Relaxed structures: Cmcm Fe3Al2Si4(010) on P4/nmm ZrSiS(001)

3 cells of Fe3Al2Si4(010) on 9 of ZrSiS(001), with [10-1] along [100]; the film is strained by +4.3% and +0.1% in the plane and −1.3% along its normal. The learned potential PET-MAD placed the film on the substrate, for up to three pairs of terminations. DFT then relaxed up to 6 Å on each side of the interface, with the rest of the substrate held and the rest of the film rigid, and the same atoms of each slab alone.

The interface (24 Al, 36 Fe, 36 S, 84 Si and 36 Zr atoms), relaxed in r2SCAN+rVV10:
216
Lattice="-10.6314 0 0 -3.5438 -10.6314 0 0 0 40.32" pbc="T T F"
S -12.402 -10.629 6.627
S -8.859 -10.629 6.627
S -5.315 -10.629 6.627
S -12.402 -7.085 6.627
S -8.859 -7.085 6.627
S -5.315 -7.085 6.627
S -8.859 -3.542 6.627
S -5.315 -3.542 6.627
S -1.771 -3.542 6.627
Zr -10.63 -8.858 7.582
Zr -7.086 -8.858 7.582
Zr -3.542 -8.858 7.582
Zr -10.63 -5.314 7.582
Zr -7.086 -5.314 7.582
Zr -3.542 -5.314 7.582
Zr -10.63 -1.77 7.582
Zr -7.086 -1.77 7.582
Zr -3.542 -1.77 7.582
Si -12.403 -8.86 9.744
Si -8.86 -8.86 9.744
Si -5.316 -8.86 9.744
Si -10.633 -7.087 9.743
Si -7.09 -7.087 9.743
Si -3.546 -7.087 9.743
Si -8.86 -5.316 9.744
Si -5.316 -5.316 9.744
Si -1.772 -5.316 9.744
Si -10.633 -3.543 9.743
Si -7.09 -3.543 9.743
Si -3.546 -3.543 9.743
Si -8.86 -1.772 9.744
Si -5.316 -1.772 9.744
Si -1.772 -1.772 9.744
Si -7.089 0.001 9.743
Si -3.546 0.001 9.743
Si -0.002 0.001 9.743
Zr -12.403 -7.088 11.905
Zr -8.86 -7.088 11.905
Zr -5.316 -7.088 11.905
Zr -8.86 -3.544 11.905
Zr -5.316 -3.544 11.905
Zr -1.772 -3.544 11.905
Zr -8.86 0 11.905
Zr -5.316 0 11.905
Zr -1.772 0 11.905
S -10.631 -8.86 12.789
S -7.088 -8.86 12.789
S -3.544 -8.86 12.789
S -10.631 -5.316 12.789
S -7.088 -5.316 12.789
S -3.544 -5.316 12.789
S -10.631 -1.772 12.789
S -7.088 -1.772 12.789
S -3.544 -1.772 12.789
S -12.403 -7.088 14.771
S -8.86 -7.088 14.771
S -5.316 -7.088 14.771
S -8.86 -3.544 14.771
S -5.316 -3.544 14.771
S -1.772 -3.544 14.771
S -8.86 0 14.771
S -5.316 0 14.771
S -1.772 0 14.771
Zr -10.631 -8.86 15.655
Zr -7.088 -8.86 15.655
Zr -3.544 -8.86 15.655
Zr -10.631 -5.316 15.655
Zr -7.088 -5.316 15.655
Zr -3.544 -5.316 15.655
Zr -10.631 -1.772 15.655
Zr -7.088 -1.772 15.655
Zr -3.544 -1.772 15.655
Si -14.161 -10.63 17.833
Si -12.39 -8.865 17.833
Si -8.846 -8.868 17.834
Si -5.302 -8.863 17.833
Si -10.63 -7.09 17.829
Si -7.086 -7.088 17.828
Si -3.538 -7.092 17.829
Si -8.867 -5.317 17.834
Si -5.323 -5.319 17.84
Si -1.779 -5.313 17.841
Si -7.092 -3.554 17.839
Si -10.637 -3.541 17.836
Si -3.55 -3.546 17.844
Si -8.855 -1.778 17.838
Si -5.311 -1.784 17.842
Si -1.769 -1.768 17.847
Si -7.074 -0.01 17.831
Si -3.527 -0.003 17.836
Zr -5.294 -0.007 19.949
Zr -12.382 -10.624 19.968
Zr -5.265 -10.602 19.979
Zr -12.403 -7.111 19.961
Zr -8.851 -7.095 19.955
Zr -5.306 -7.101 19.956
Zr -8.873 -3.56 19.972
Zr -5.34 -3.574 19.98
Zr -1.78 -3.543 19.969
S -7.013 -8.832 20.948
S -10.713 -5.293 20.946
S -10.536 -8.904 20.959
S -3.436 -8.853 21.014
S -7.201 -5.362 21.029
S -3.603 -5.358 20.957
S -7.081 -1.82 20.951
S -3.531 -1.758 20.956
S -10.599 -1.739 20.971
Si -6.346 -8.659 23.178
Al -12.507 -8.379 23.204
Al -8.471 -5.813 23.198
Si -4.093 -5.482 23.202
Al -11.096 -4.859 23.246
Al -7.417 -2.289 23.233
Si -3.744 -1.639 23.207
Al -10.035 -1.327 23.231
Al -9.911 -9.349 23.258
Fe -6.298 -6.642 24.341
Fe -9.259 -3.578 24.35
Fe -5.113 -3.172 24.34
Fe -8.154 -0.037 24.347
Fe -7.538 -10.215 24.355
Fe -4.007 -7.556 24.367
Fe -10.474 -7.107 24.356
Fe -2.777 -3.995 24.375
Fe -1.671 -0.521 24.361
Si -3.288 -9.847 24.631
Si -8.281 -7.949 24.626
Si -12.694 -6.258 24.621
Si -7.058 -4.395 24.643
Si -11.491 -2.75 24.63
Si -5.905 -0.874 24.612
Si -5.678 -8.953 25.449
Si -4.607 -5.328 25.519
Si -3.339 -1.837 25.52
Si -11.093 -8.883 25.646
Si -9.862 -5.351 25.654
Si -8.704 -1.808 25.661
Si -8.599 -9.835 26.346
Si -2.926 -7.949 26.338
Si -7.38 -6.298 26.338
Si -6.195 -2.751 26.337
Si -0.576 -0.874 26.343
Si -1.727 -4.411 26.354
Fe -12.843 -10.196 26.719
Fe -9.3 -7.587 26.723
Fe -11.649 -6.652 26.723
Fe -8.11 -4.049 26.731
Fe -10.45 -3.115 26.733
Fe -6.953 -0.508 26.719
Fe -5.165 -7.141 26.782
Fe -3.97 -3.58 26.795
Fe -2.812 -0.03 26.785
Al -4.412 -9.396 27.836
Al -7.09 -8.402 27.818
Al -3.232 -5.854 27.825
Al -5.911 -4.856 27.842
Al -2.048 -2.308 27.847
Al -4.729 -1.31 27.828
Si -11.056 -8.905 28.014
Si -9.872 -5.356 28.017
Si -8.693 -1.817 28.02
Si -5.157 -7.128 29.061
Si -3.975 -3.584 29.061
Si -2.794 -0.04 29.061
Al -12.995 -10.164 29.231
Al -9.141 -7.635 29.25
Al -11.814 -6.62 29.231
Al -7.96 -4.091 29.25
Al -10.632 -3.076 29.231
Al -6.778 -0.547 29.25
Fe -4.571 -9.383 30.339
Fe -11.051 -8.891 30.315
Fe -6.922 -8.43 30.329
Fe -3.39 -5.839 30.339
Fe -9.87 -5.347 30.315
Fe -5.741 -4.886 30.329
Fe -2.208 -2.296 30.339
Fe -8.688 -1.803 30.315
Fe -4.56 -1.342 30.329
Si -8.812 -9.756 30.685
Si -13.305 -8.06 30.699
Si -7.63 -6.213 30.685
Si -12.123 -4.516 30.699
Si -6.449 -2.669 30.685
Si -10.942 -0.972 30.699
Si -5.148 -7.141 31.379
Si -3.967 -3.598 31.379
Si -2.785 -0.054 31.379
Si -11.756 -10.605 31.603
Si -10.574 -7.061 31.603
Si -9.393 -3.517 31.603
Si -3.498 -9.723 32.416
Si -7.973 -8.118 32.389
Si -2.316 -6.179 32.416
Si -6.791 -4.574 32.389
Si -1.135 -2.636 32.416
Si -5.61 -1.031 32.389
Fe -9.89 -9.466 32.714
Fe -5.75 -8.909 32.708
Fe -12.222 -8.38 32.703
Fe -8.709 -5.922 32.714
Fe -4.568 -5.365 32.708
Fe -11.04 -4.836 32.703
Fe -7.528 -2.378 32.714
Fe -3.387 -1.821 32.708
Fe -9.859 -1.292 32.703
Al -7.581 -10.235 33.699
Al -3.878 -7.609 33.714
Al -6.399 -6.691 33.699
Al -2.697 -4.065 33.714
Al -5.218 -3.147 33.699
Al -1.516 -0.522 33.714
Si -10.051 -7.45 33.844
Si -8.87 -3.906 33.844
Si -7.688 -0.362 33.844

The strained slab of Cmcm Fe3Al2Si4(010) alone (24 Al, 36 Fe and 48 Si atoms), relaxed in r2SCAN+rVV10:
108
Lattice="-10.6314 0 0 -3.5438 -10.6314 0 0 0 24" pbc="T T F"
Si -6.085 -8.646 6.63
Si -4.903 -5.103 6.63
Si -3.723 -1.559 6.63
Al -9.776 -9.386 6.824
Al -12.329 -8.458 6.786
Al -8.595 -5.843 6.824
Al -11.148 -4.914 6.786
Al -7.414 -2.299 6.824
Al -9.966 -1.37 6.786
Fe -7.452 -10.173 7.796
Fe -3.957 -7.693 7.819
Fe -10.426 -7.166 7.784
Fe -6.271 -6.629 7.796
Fe -2.776 -4.15 7.819
Fe -9.245 -3.622 7.784
Fe -5.09 -3.085 7.796
Fe -1.595 -0.606 7.819
Fe -8.063 -0.078 7.784
Si -13.872 -9.9 8.084
Si -8.187 -7.964 8.1
Si -12.69 -6.356 8.084
Si -7.006 -4.42 8.1
Si -11.509 -2.813 8.084
Si -5.825 -0.876 8.1
Si -5.625 -9.001 8.92
Si -4.443 -5.457 8.92
Si -3.262 -1.913 8.92
Si -11.033 -8.934 9.125
Si -9.851 -5.39 9.125
Si -8.67 -1.847 9.125
Si -8.531 -9.874 9.807
Si -2.888 -8.017 9.8
Si -7.349 -6.33 9.807
Si -1.706 -4.473 9.8
Si -6.168 -2.786 9.807
Si -0.525 -0.929 9.8
Fe -12.785 -10.256 10.177
Fe -9.261 -7.636 10.183
Fe -5.125 -7.18 10.226
Fe -11.604 -6.712 10.177
Fe -8.079 -4.092 10.183
Fe -3.944 -3.636 10.226
Fe -10.422 -3.168 10.177
Fe -6.898 -0.549 10.182
Fe -2.763 -0.092 10.226
Al -4.369 -9.456 11.288
Al -7.034 -8.449 11.271
Al -3.188 -5.912 11.288
Al -5.853 -4.905 11.271
Al -2.007 -2.368 11.288
Al -4.672 -1.361 11.271
Si -11.001 -8.963 11.476
Si -9.82 -5.42 11.476
Si -8.639 -1.876 11.476
Si -5.108 -7.184 12.511
Si -3.927 -3.64 12.511
Si -2.745 -0.097 12.511
Al -12.946 -10.22 12.681
Al -9.092 -7.691 12.7
Al -11.765 -6.676 12.681
Al -7.911 -4.147 12.7
Al -10.583 -3.132 12.681
Al -6.73 -0.603 12.7
Fe -4.522 -9.439 13.789
Fe -11.002 -8.947 13.766
Fe -6.873 -8.486 13.779
Fe -3.341 -5.895 13.789
Fe -9.821 -5.403 13.766
Fe -5.692 -4.942 13.779
Fe -2.159 -2.352 13.789
Fe -8.64 -1.86 13.766
Fe -4.511 -1.398 13.779
Si -8.763 -9.812 14.135
Si -13.256 -8.116 14.149
Si -7.582 -6.269 14.135
Si -12.074 -4.572 14.149
Si -6.4 -2.725 14.135
Si -10.893 -1.028 14.149
Si -5.099 -7.198 14.829
Si -3.918 -3.654 14.829
Si -2.737 -0.11 14.829
Si -10.526 -7.117 15.053
Si -9.344 -3.574 15.053
Si -8.163 -0.03 15.053
Si -7.924 -8.175 15.839
Si -6.742 -4.631 15.839
Si -5.561 -1.087 15.839
Si -3.449 -9.78 15.866
Si -2.268 -6.236 15.866
Si -1.086 -2.692 15.866
Fe -9.842 -9.522 16.164
Fe -5.701 -8.965 16.158
Fe -12.173 -8.436 16.154
Fe -8.661 -5.978 16.164
Fe -4.52 -5.421 16.158
Fe -10.992 -4.893 16.154
Fe -7.479 -2.434 16.164
Fe -3.338 -1.877 16.158
Fe -9.81 -1.349 16.154
Al -7.532 -10.291 17.149
Al -6.351 -6.747 17.149
Al -5.169 -3.204 17.149
Al -3.829 -7.665 17.164
Al -2.648 -4.122 17.164
Al -1.467 -0.578 17.164
Si -10.002 -7.506 17.295
Si -8.821 -3.962 17.295
Si -7.639 -0.418 17.295

The interface (24 Al, 36 Fe, 36 S, 84 Si and 36 Zr atoms), relaxed in r2SCAN+rVV10:
216
Lattice="-10.6314 0 0 -3.5438 -10.6314 0 0 0 40.96" pbc="T T F"
S -12.402 -10.629 6.734
S -8.859 -10.629 6.734
S -5.315 -10.629 6.734
S -12.402 -7.085 6.734
S -8.859 -7.085 6.734
S -5.315 -7.085 6.734
S -8.859 -3.542 6.734
S -5.315 -3.542 6.734
S -1.771 -3.542 6.734
Zr -10.63 -8.858 7.69
Zr -7.086 -8.858 7.69
Zr -3.542 -8.858 7.69
Zr -10.63 -5.314 7.69
Zr -7.086 -5.314 7.69
Zr -3.542 -5.314 7.69
Zr -10.63 -1.77 7.69
Zr -7.086 -1.77 7.69
Zr -3.542 -1.77 7.69
Si -12.403 -8.86 9.851
Si -8.86 -8.86 9.851
Si -5.316 -8.86 9.851
Si -10.633 -7.087 9.851
Si -7.09 -7.087 9.851
Si -3.546 -7.087 9.851
Si -8.86 -5.316 9.851
Si -5.316 -5.316 9.851
Si -1.772 -5.316 9.851
Si -10.633 -3.543 9.851
Si -7.09 -3.543 9.851
Si -3.546 -3.543 9.851
Si -8.86 -1.772 9.851
Si -5.316 -1.772 9.851
Si -1.772 -1.772 9.851
Si -7.089 0.001 9.851
Si -3.546 0.001 9.851
Si -0.002 0.001 9.851
Zr -12.403 -7.088 12.012
Zr -8.86 -7.088 12.012
Zr -5.316 -7.088 12.012
Zr -8.86 -3.544 12.012
Zr -5.316 -3.544 12.012
Zr -1.772 -3.544 12.012
Zr -8.86 0 12.012
Zr -5.316 0 12.012
Zr -1.772 0 12.012
S -10.631 -8.86 12.896
S -7.088 -8.86 12.896
S -3.544 -8.86 12.896
S -10.631 -5.316 12.896
S -7.088 -5.316 12.896
S -3.544 -5.316 12.896
S -10.631 -1.772 12.896
S -7.088 -1.772 12.896
S -3.544 -1.772 12.896
S -12.403 -7.088 14.879
S -8.86 -7.088 14.879
S -5.316 -7.088 14.879
S -8.86 -3.544 14.879
S -5.316 -3.544 14.879
S -1.772 -3.544 14.879
S -8.86 0 14.879
S -5.316 0 14.879
S -1.772 0 14.879
Zr -10.631 -8.86 15.763
Zr -7.088 -8.86 15.763
Zr -3.544 -8.86 15.763
Zr -10.631 -5.316 15.763
Zr -7.088 -5.316 15.763
Zr -3.544 -5.316 15.763
Zr -10.631 -1.772 15.763
Zr -7.088 -1.772 15.763
Zr -3.544 -1.772 15.763
Si -14.148 -10.612 17.932
Si -5.321 -8.862 17.921
Si -10.609 -7.08 17.95
Si -3.544 -7.088 17.939
Si -12.397 -5.314 17.92
Si -3.571 -3.563 17.93
Si -10.602 -3.541 17.929
Si -1.771 -1.772 17.885
Si -3.572 -0.002 17.929
Si -10.634 -10.622 17.973
Si -12.402 -8.853 17.956
Si -8.869 -8.857 17.977
Si -7.108 -7.095 17.95
Si -8.849 -5.317 17.977
Si -5.317 -5.322 17.955
Si -7.085 -3.552 17.972
Si -8.834 -1.763 17.963
Si -5.34 -1.78 17.962
Zr -5.33 -10.626 19.995
Zr -12.383 -7.067 20.048
Zr -5.333 -7.107 20.049
Zr -1.756 -3.55 19.994
Zr -12.351 -10.617 20.125
Zr -8.859 -7.086 20.136
Zr -5.367 -3.557 20.122
Zr -8.801 -3.528 20.13
Zr -5.373 -0.013 20.13
S -3.554 -1.804 20.803
S -10.621 -1.743 20.808
S -7.168 -8.953 21.14
S -10.548 -5.217 21.142
S -3.586 -8.799 21.228
S -3.502 -5.379 21.222
S -10.646 -8.767 21.282
S -7.07 -5.402 21.281
S -7.085 -1.767 21.442
Al -12.772 -7.586 22.807
Al -4.944 -6.554 22.81
Al -11.725 -3.941 22.85
Al -3.56 -2.914 22.805
Al -10.608 -0.595 22.797
Al -5.988 -10.196 22.856
Fe -4.084 -8.836 23.671
Fe -10.632 -8.464 23.691
Fe -7.082 -5.679 23.691
Fe -2.999 -5.3 23.674
Fe -9.51 -4.831 23.748
Fe -5.882 -2.192 23.692
Fe -8.291 -1.314 23.692
Fe -8.206 -9.311 23.751
Fe -1.77 -1.75 23.971
Si -12.516 -9.758 24.058
Si -6.392 -8 24.11
Si -11.325 -6.14 24.108
Si -5.199 -4.38 24.057
Si -10.147 -2.612 24.132
Si -4.024 -0.895 24.135
Si -8.858 -7.07 24.348
Si -10.036 -10.62 24.501
Si -7.679 -3.521 24.497
Si -3.541 -7.069 25.02
Si -4.696 -10.556 25.098
Si -2.382 -3.581 25.097
Si -11.679 -8.033 25.711
Si -6.035 -6.105 25.712
Si -7.191 -9.67 25.772
Si -10.525 -4.468 25.769
Si -4.865 -2.574 25.751
Si -9.307 -0.933 25.75
Fe -9.438 -8.822 26.05
Fe -8.275 -5.317 26.049
Fe -13.578 -9.312 26.099
Fe -5.283 -8.349 26.102
Fe -12.432 -5.788 26.099
Fe -4.136 -4.824 26.101
Fe -7.085 -1.755 26.079
Fe -11.211 -2.224 26.163
Fe -2.959 -1.281 26.167
Al -11.343 -10.121 27.171
Al -7.544 -7.542 27.169
Al -10.174 -6.595 27.166
Al -6.375 -4.016 27.174
Al -8.991 -3.039 27.183
Al -5.184 -0.468 27.187
Si -3.542 -7.066 27.383
Si -2.378 -3.494 27.419
Si -1.167 -0.006 27.419
Si -9.447 -8.841 28.439
Si -8.266 -5.297 28.439
Si -7.085 -1.753 28.439
Al -13.433 -9.321 28.604
Al -5.471 -8.358 28.604
Al -12.251 -5.777 28.604
Al -4.29 -4.814 28.604
Al -11.07 -2.233 28.604
Al -3.109 -1.27 28.604
Fe -4.708 -10.606 29.662
Fe -11.203 -10.131 29.677
Fe -7.688 -7.559 29.692
Fe -3.527 -7.062 29.662
Fe -10.022 -6.587 29.677
Fe -6.507 -4.016 29.692
Fe -2.346 -3.519 29.662
Fe -8.841 -3.043 29.677
Fe -5.325 -0.472 29.692
Si -11.912 -7.911 30.026
Si -10.73 -4.367 30.026
Si -9.549 -0.823 30.026
Si -6.977 -9.782 30.057
Si -5.796 -6.238 30.057
Si -4.615 -2.694 30.057
Si -9.44 -8.85 30.784
Si -8.258 -5.306 30.784
Si -7.077 -1.762 30.784
Si -4.231 -8.782 30.952
Si -3.05 -5.238 30.952
Si -1.869 -1.695 30.952
Si -12.261 -9.809 31.705
Si -6.607 -7.905 31.747
Si -11.08 -6.265 31.705
Si -5.426 -4.362 31.747
Si -9.899 -2.722 31.705
Si -4.244 -0.818 31.747
Fe -10.046 -10.614 32.054
Fe -5.875 -10.117 32.051
Fe -13.006 -7.6 32.051
Fe -8.865 -7.071 32.054
Fe -4.694 -6.573 32.051
Fe -11.825 -4.056 32.051
Fe -7.683 -3.527 32.054
Fe -3.513 -3.029 32.051
Fe -10.643 -0.513 32.051
Al -8.089 -9.346 33.223
Si -3.686 -9.136 33.191
Al -10.789 -8.362 33.208
Al -6.908 -5.802 33.223
Si -2.505 -5.592 33.191
Al -9.608 -4.818 33.208
Al -5.727 -2.258 33.223
Si -1.324 -2.049 33.191
Al -8.427 -1.274 33.208
Si -10.039 -10.622 34.35
Si -8.858 -7.079 34.35
Si -7.677 -3.535 34.35

The strained slab of Cmcm Fe3Al2Si4(010) alone (24 Al, 36 Fe and 48 Si atoms), relaxed in r2SCAN+rVV10:
108
Lattice="-10.6314 0 0 -3.5438 -10.6314 0 0 0 25.6" pbc="T T F"
Al -5.962 -10.126 7.005
Al -12.929 -7.551 7.004
Al -4.781 -6.582 7.005
Al -11.748 -4.007 7.004
Al -3.599 -3.038 7.005
Al -10.566 -0.463 7.004
Fe -8.234 -9.301 8.017
Fe -4.13 -8.838 7.963
Fe -10.655 -8.376 8.016
Fe -7.053 -5.757 8.017
Fe -2.949 -5.294 7.963
Fe -9.474 -4.832 8.016
Fe -5.872 -2.213 8.017
Fe -1.768 -1.75 7.963
Fe -8.292 -1.289 8.016
Si -12.507 -9.694 8.264
Si -6.383 -7.983 8.266
Si -11.325 -6.15 8.264
Si -5.202 -4.439 8.266
Si -10.144 -2.606 8.264
Si -4.021 -0.896 8.266
Si -10.036 -10.611 8.675
Si -8.854 -7.067 8.675
Si -7.673 -3.523 8.675
Si -4.72 -10.611 9.29
Si -3.539 -7.067 9.29
Si -2.357 -3.523 9.29
Si -7.2 -9.671 9.972
Si -11.691 -8.006 9.97
Si -6.019 -6.127 9.971
Si -10.509 -4.463 9.97
Si -4.837 -2.583 9.971
Si -9.328 -0.919 9.97
Fe -13.584 -9.31 10.338
Fe -9.444 -8.839 10.32
Fe -5.306 -8.367 10.341
Fe -12.403 -5.766 10.338
Fe -8.263 -5.296 10.32
Fe -4.125 -4.823 10.341
Fe -11.221 -2.223 10.338
Fe -7.082 -1.752 10.32
Fe -2.944 -1.279 10.341
Al -11.347 -10.123 11.399
Al -7.545 -7.555 11.403
Al -10.166 -6.579 11.399
Al -6.364 -4.011 11.403
Al -8.985 -3.035 11.399
Al -5.182 -0.467 11.403
Si -4.72 -10.609 11.624
Si -3.539 -7.065 11.624
Si -2.358 -3.522 11.624
Si -9.444 -8.84 12.664
Si -8.262 -5.296 12.664
Si -7.081 -1.752 12.664
Al -13.429 -9.319 12.828
Al -5.468 -8.357 12.828
Al -12.248 -5.776 12.828
Al -4.287 -4.813 12.828
Al -11.067 -2.232 12.828
Al -3.106 -1.269 12.828
Fe -4.705 -10.605 13.886
Fe -11.2 -10.13 13.902
Fe -7.684 -7.558 13.917
Fe -3.524 -7.061 13.886
Fe -10.018 -6.586 13.902
Fe -6.503 -4.014 13.917
Fe -2.342 -3.518 13.886
Fe -8.837 -3.042 13.902
Fe -5.322 -0.471 13.917
Si -6.974 -9.78 14.282
Si -11.908 -7.909 14.251
Si -5.792 -6.237 14.282
Si -10.727 -4.366 14.251
Si -4.611 -2.693 14.282
Si -9.546 -0.822 14.251
Si -9.436 -8.848 15.009
Si -8.255 -5.305 15.009
Si -7.074 -1.761 15.009
Si -4.228 -8.781 15.176
Si -3.046 -5.237 15.176
Si -1.865 -1.693 15.176
Si -12.258 -9.808 15.93
Si -11.076 -6.264 15.93
Si -9.895 -2.72 15.93
Si -6.603 -7.904 15.972
Si -5.422 -4.36 15.972
Si -4.241 -0.817 15.972
Fe -10.042 -10.613 16.278
Fe -5.872 -10.116 16.275
Fe -13.002 -7.599 16.275
Fe -8.861 -7.069 16.278
Fe -4.691 -6.572 16.275
Fe -11.821 -4.055 16.275
Fe -7.68 -3.526 16.278
Fe -3.509 -3.028 16.275
Fe -10.64 -0.511 16.275
Al -8.086 -9.345 17.448
Si -3.683 -9.135 17.416
Al -10.786 -8.361 17.433
Al -6.905 -5.801 17.448
Si -2.501 -5.591 17.416
Al -9.605 -4.817 17.433
Al -5.723 -2.257 17.448
Si -1.32 -2.047 17.416
Al -8.424 -1.273 17.433
Si -10.036 -10.621 18.574
Si -8.854 -7.077 18.574
Si -7.673 -3.534 18.574

The interface (24 Al, 36 Fe, 36 S, 84 Si and 36 Zr atoms), relaxed in r2SCAN+rVV10:
216
Lattice="-10.6314 0 0 -3.5438 -10.6314 0 0 0 40.32" pbc="T T F"
S -12.402 -10.629 6.527
S -8.859 -10.629 6.527
S -5.315 -10.629 6.527
S -12.402 -7.085 6.527
S -8.859 -7.085 6.527
S -5.315 -7.085 6.527
S -8.859 -3.542 6.527
S -5.315 -3.542 6.527
S -1.771 -3.542 6.527
Zr -10.63 -8.858 7.483
Zr -7.086 -8.858 7.483
Zr -3.542 -8.858 7.483
Zr -10.63 -5.314 7.483
Zr -7.086 -5.314 7.483
Zr -3.542 -5.314 7.483
Zr -10.63 -1.77 7.483
Zr -7.086 -1.77 7.483
Zr -3.542 -1.77 7.483
Si -12.403 -8.86 9.645
Si -8.86 -8.86 9.645
Si -5.316 -8.86 9.645
Si -10.633 -7.087 9.644
Si -7.09 -7.087 9.644
Si -3.546 -7.087 9.644
Si -8.86 -5.316 9.645
Si -5.316 -5.316 9.645
Si -1.772 -5.316 9.645
Si -10.633 -3.543 9.644
Si -7.09 -3.543 9.644
Si -3.546 -3.543 9.644
Si -8.86 -1.772 9.645
Si -5.316 -1.772 9.645
Si -1.772 -1.772 9.645
Si -7.089 0.001 9.644
Si -3.546 0.001 9.644
Si -0.002 0.001 9.644
Zr -12.403 -7.088 11.805
Zr -8.86 -7.088 11.805
Zr -5.316 -7.088 11.805
Zr -8.86 -3.544 11.805
Zr -5.316 -3.544 11.805
Zr -1.772 -3.544 11.805
Zr -8.86 0 11.805
Zr -5.316 0 11.805
Zr -1.772 0 11.805
S -10.631 -8.86 12.689
S -7.088 -8.86 12.689
S -3.544 -8.86 12.689
S -10.631 -5.316 12.689
S -7.088 -5.316 12.689
S -3.544 -5.316 12.689
S -10.631 -1.772 12.689
S -7.088 -1.772 12.689
S -3.544 -1.772 12.689
S -12.403 -7.088 14.672
S -8.86 -7.088 14.672
S -5.316 -7.088 14.672
S -8.86 -3.544 14.672
S -5.316 -3.544 14.672
S -1.772 -3.544 14.672
S -8.86 0 14.672
S -5.316 0 14.672
S -1.772 0 14.672
Zr -10.631 -8.86 15.556
Zr -7.088 -8.86 15.556
Zr -3.544 -8.86 15.556
Zr -10.631 -5.316 15.556
Zr -7.088 -5.316 15.556
Zr -3.544 -5.316 15.556
Zr -10.631 -1.772 15.556
Zr -7.088 -1.772 15.556
Zr -3.544 -1.772 15.556
Si -10.653 -10.623 17.721
Si -7.1 -10.618 17.734
Si -3.556 -10.622 17.723
Si -8.879 -8.854 17.738
Si -5.326 -8.852 17.744
Si -7.107 -7.096 17.741
Si -8.889 -5.316 17.736
Si -5.323 -5.318 17.741
Si -10.649 -3.546 17.744
Si -7.107 -3.537 17.72
Si -3.555 -3.531 17.748
Si -8.875 -1.763 17.714
Si -5.324 -1.762 17.72
Si -1.786 -1.759 17.729
Si -12.417 -8.853 17.753
Si -10.658 -7.087 17.754
Si -3.547 -7.085 17.761
Si -1.778 -5.308 17.773
Zr -5.325 -10.623 19.884
Zr -12.411 -7.111 19.923
Zr -8.926 -7.121 19.878
Zr -5.328 -7.117 19.915
Zr -8.892 -3.471 19.898
Zr -5.364 -3.528 19.884
Zr -1.761 -3.478 19.908
Zr -8.88 -0.026 19.88
Zr -5.386 -0.004 19.854
S -7.211 -5.31 20.61
S -3.5 -5.226 20.816
S -10.603 -1.73 20.808
S -7.091 -1.727 20.813
S -3.632 -1.699 20.78
S -10.704 -8.899 20.983
S -7.186 -8.903 20.987
S -3.56 -8.911 20.997
S -10.599 -5.319 21.015
Si -2.263 -1.01 22.488
Si -5.44 -6.891 22.699
Si -4.668 -4.494 22.725
Al -7.123 -5.048 22.827
Al -4.131 -9.853 23.307
Si -8.733 -2.745 23.261
Si -11.066 -9.307 23.406
Al -7.123 -8.954 23.431
Si -10.299 -5.625 23.457
Al -1.859 -3.159 23.5
Al -4.671 -1.913 23.629
Al -3.203 -6.461 23.73
Fe -9.285 -8.157 24.633
Fe -11.6 -7.236 24.635
Fe -6.885 -1.133 24.602
Fe -2.797 -0.52 24.569
Fe -9.166 -0.143 24.571
Fe -5.07 -7.907 24.659
Fe -8.196 -4.65 24.74
Fe -3.834 -4.12 24.713
Fe -10.444 -3.7 24.737
Si -8.598 -10.376 24.907
Si -7.286 -6.851 24.876
Si -6.21 -3.405 24.939
Si -0.493 -1.433 24.892
Si -13.45 -8.61 24.987
Si -12.301 -5.033 25.091
Si -8.668 -2.38 25.647
Si -10.993 -9.527 25.787
Si -9.817 -5.991 25.796
Si -4.579 -5.98 25.913
Si -3.308 -2.324 25.943
Si -5.73 -9.52 26.011
Si -13.812 -10.467 26.61
Si -8.205 -8.54 26.616
Si -5.848 -1.475 26.601
Si -12.681 -6.916 26.692
Si -7.009 -5.024 26.664
Si -11.532 -3.297 26.698
Fe -3.934 -8.226 27.028
Fe -6.276 -7.26 27.011
Fe -5.098 -3.723 26.998
Fe -1.595 -1.064 26.992
Fe -3.948 -0.17 27.006
Fe -10.445 -7.729 27.072
Fe -2.783 -4.657 27.07
Fe -9.267 -4.15 27.071
Fe -8.071 -0.675 27.066
Al -9.668 -10.014 28.118
Al -12.371 -9.024 28.134
Al -8.501 -6.464 28.134
Al -11.187 -5.443 28.131
Al -7.309 -2.91 28.116
Al -9.99 -1.905 28.129
Si -5.704 -9.504 28.323
Si -4.522 -5.96 28.323
Si -3.341 -2.416 28.323
Si -10.426 -7.736 29.34
Si -9.244 -4.192 29.34
Si -8.063 -0.648 29.34
Al -3.804 -8.22 29.553
Al -6.426 -7.241 29.553
Al -2.623 -4.676 29.553
Al -5.245 -3.697 29.553
Al -1.441 -1.132 29.553
Al -4.064 -0.154 29.553
Fe -9.848 -9.983 30.606
Fe -5.708 -9.504 30.606
Fe -12.198 -9.021 30.605
Fe -8.667 -6.44 30.606
Fe -4.527 -5.96 30.606
Fe -11.017 -5.477 30.605
Fe -7.486 -2.896 30.606
Fe -3.345 -2.417 30.606
Fe -9.835 -1.933 30.605
Si -3.462 -10.33 30.966
Si -7.949 -8.673 30.969
Si -2.28 -6.786 30.966
Si -6.767 -5.129 30.969
Si -1.099 -3.242 30.966
Si -5.586 -1.585 30.969
Si -10.432 -7.727 31.648
Si -9.25 -4.183 31.648
Si -8.069 -0.639 31.648
Si -5.118 -7.728 32.211
Si -3.937 -4.184 32.211
Si -2.756 -0.641 32.211
Si -8.772 -10.354 32.681
Si -13.275 -8.64 32.676
Si -7.59 -6.81 32.681
Si -12.093 -5.096 32.676
Si -6.409 -3.266 32.681
Si -10.912 -1.552 32.676
Fe -4.471 -9.973 32.941
Fe -6.939 -9.025 32.945
Fe -3.29 -6.429 32.941
Fe -5.758 -5.481 32.945
Fe -2.109 -2.885 32.941
Fe -4.576 -1.938 32.945
Fe -11.021 -9.496 32.965
Fe -9.839 -5.953 32.965
Fe -8.658 -2.409 32.965
Al -11.689 -7.228 33.948
Al -10.508 -3.685 33.948
Al -9.326 -0.141 33.948
Al -9.176 -8.221 33.951
Al -7.995 -4.677 33.951
Al -6.814 -1.133 33.951
